Relaxed surfaces of Hf5NbN6 (C2/m)

Miller indices refer to the conventional cell with roughly a = 5.5 Å, b = 9.5 Å, c = 5.5 Å, beta = 109.2°. A slab's termination, or an adsorbate's site, needn't be the most stable one. Unless it was free, the lattice is the bulk crystal's, which may come from another functional.

A (131) slab (25 Hf, 30 N and 5 Nb atoms), relaxed in PBEsol:
60
Lattice="7.0882 0 0 2.8022 8.5018 0 0 0 24.0591" pbc="T T F"
N 4.96 0.717 7.392
N 7.784 2.133 7.49
N 3.515 3.526 7.472
N 6.378 4.958 7.47
N 9.159 6.395 7.475
N 4.927 7.829 7.459
Hf 1.43 4.281 7.643
Hf 2.841 1.408 7.654
Hf 5.637 2.854 7.651
Hf 7.031 7.092 7.656
Hf 9.881 8.48 7.653
Nb 4.226 5.696 7.76
Nb 4.956 0.724 9.755
N 2.79 1.434 9.784
Hf 7.75 2.128 9.801
N 5.66 2.872 9.78
Hf 3.542 3.549 9.788
N 8.489 4.255 9.754
Hf 6.344 4.968 9.793
Hf 2.108 6.388 9.799
N 7.065 7.064 9.8
Hf 4.952 7.779 9.767
N 2.827 8.494 9.784
N 4.223 5.671 9.889
Hf 0 0 12.03
N 4.951 0.704 12.046
Hf 2.822 1.42 12.027
N 0.708 2.094 12.032
Hf 5.69 2.826 11.997
N 3.565 3.522 12.03
Nb 1.401 4.251 12.03
N 6.326 4.98 12.029
N 9.183 6.407 12.027
Hf 7.069 7.081 12.032
N 4.939 7.798 12.013
Hf 4.2 5.676 12.062
N 5.667 2.83 14.17
N 7.063 0.008 14.275
Hf 4.939 0.723 14.292
N 2.825 1.438 14.259
Hf 7.783 2.114 14.26
Hf 3.546 3.533 14.266
N 1.401 4.247 14.305
Hf 6.349 4.953 14.271
N 4.23 5.63 14.279
Hf 2.14 6.374 14.258
N 7.101 7.068 14.275
Nb 4.935 7.778 14.304
Nb 5.665 2.806 16.299
Hf 0.01 0.021 16.406
Hf 2.859 1.41 16.403
Hf 8.46 4.22 16.416
Hf 4.254 5.648 16.409
Hf 7.049 7.093 16.405
N 4.963 0.673 16.6
N 0.732 2.107 16.584
N 3.513 3.543 16.589
N 6.375 4.975 16.587
N 2.107 6.369 16.569
N 4.93 7.785 16.667

A (10-1) slab (25 Hf, 30 N and 5 Nb atoms), relaxed in PBEsol:
60
Lattice="6.3502 0 0 0 9.5156 0 0 0 24.018" pbc="T T F"
N 3.178 0 7.387
N 0 0 7.466
N 0.015 3.15 7.459
N 3.163 3.165 7.464
N 0.015 6.365 7.459
N 3.163 6.35 7.464
Hf 1.601 1.581 7.646
Hf 4.751 1.595 7.644
Hf 1.579 4.758 7.621
Hf 1.601 7.935 7.646
Hf 4.751 7.921 7.644
Nb 4.784 4.758 7.744
N 1.606 4.758 9.735
Nb 3.183 0 9.751
Hf 6.342 0 9.764
N 1.564 1.612 9.775
N 4.785 1.611 9.773
Hf 3.179 3.172 9.773
Hf 6.341 3.216 9.777
Hf 3.179 6.344 9.773
Hf 6.341 6.3 9.777
N 1.564 7.903 9.775
N 4.785 7.904 9.773
N 4.739 4.758 9.861
N 0.004 0 11.999
N 3.153 0 12.019
Hf 1.579 1.584 12.009
Hf 4.754 1.551 12.009
N 3.185 3.137 12.009
N 6.323 3.137 12.009
Nb 1.579 4.758 12.009
Hf 4.754 4.758 12.009
N 3.185 6.379 12.009
N 6.323 6.379 12.009
Hf 1.579 7.931 12.009
Hf 4.754 7.965 12.009
N 1.593 1.612 14.243
N 4.722 1.611 14.245
Hf 3.167 3.216 14.241
Hf 6.328 3.172 14.245
N 4.768 4.758 14.157
Hf 3.167 6.3 14.241
Hf 6.328 6.344 14.245
N 1.593 7.903 14.243
N 4.722 7.904 14.245
Hf 3.166 0 14.254
Nb 6.325 0 14.267
N 1.551 4.758 14.283
Nb 4.723 4.758 16.274
Hf 1.556 1.581 16.372
Hf 4.756 1.595 16.374
Hf 1.578 4.758 16.397
Hf 1.556 7.935 16.372
Hf 4.756 7.921 16.374
N 3.157 0 16.552
N 6.329 0 16.631
N 3.142 3.15 16.559
N 6.344 3.165 16.555
N 3.142 6.365 16.559
N 6.344 6.35 16.555
